Relaxed crystal structures

EuPd3B (Pm-3m), relaxed in r2SCAN:
{"group": "Pm-3m", "cell": {"a": 4.337}, "sites": [["Eu", "1a", 0, 0, 0], ["Pd", "3c", 0, 0.5, 0.5], ["B", "1b", 0.5, 0.5, 0.5]]}

SrPd3B (Pm-3m), relaxed in r2SCAN:
{"group": "Pm-3m", "cell": {"a": 4.359}, "sites": [["Sr", "1a", 0, 0, 0], ["Pd", "3c", 0, 0.5, 0.5], ["B", "1b", 0.5, 0.5, 0.5]]}

EuPd3B (Pm-3m), relaxed in PBEsol:
{"group": "Pm-3m", "cell": {"a": 4.295}, "sites": [["Eu", "1a", 0, 0, 0], ["Pd", "3c", 0, 0.5, 0.5], ["B", "1b", 0.5, 0.5, 0.5]]}

SrMnO3 (Pm-3m), relaxed in r2SCAN:
{"group": "Pm-3m", "cell": {"a": 3.791}, "sites": [["Sr", "1a", 0, 0, 0], ["Mn", "1b", 0.5, 0.5, 0.5], ["O", "3c", 0, 0.5, 0.5]]}

SrCrO3 (Pm-3m), relaxed in r2SCAN:
{"group": "Pm-3m", "cell": {"a": 3.811}, "sites": [["Sr", "1a", 0, 0, 0], ["Cr", "1b", 0.5, 0.5, 0.5], ["O", "3c", 0, 0.5, 0.5]]}

URh3B (Pm-3m), relaxed in r2SCAN:
{"group": "Pm-3m", "cell": {"a": 4.206}, "sites": [["U", "1a", 0, 0, 0], ["Rh", "3c", 0, 0.5, 0.5], ["B", "1b", 0.5, 0.5, 0.5]]}

GdRh3B (Pm-3m), relaxed in r2SCAN:
{"group": "Pm-3m", "cell": {"a": 4.193}, "sites": [["Gd", "1a", 0, 0, 0], ["Rh", "3c", 0, 0.5, 0.5], ["B", "1b", 0.5, 0.5, 0.5]]}
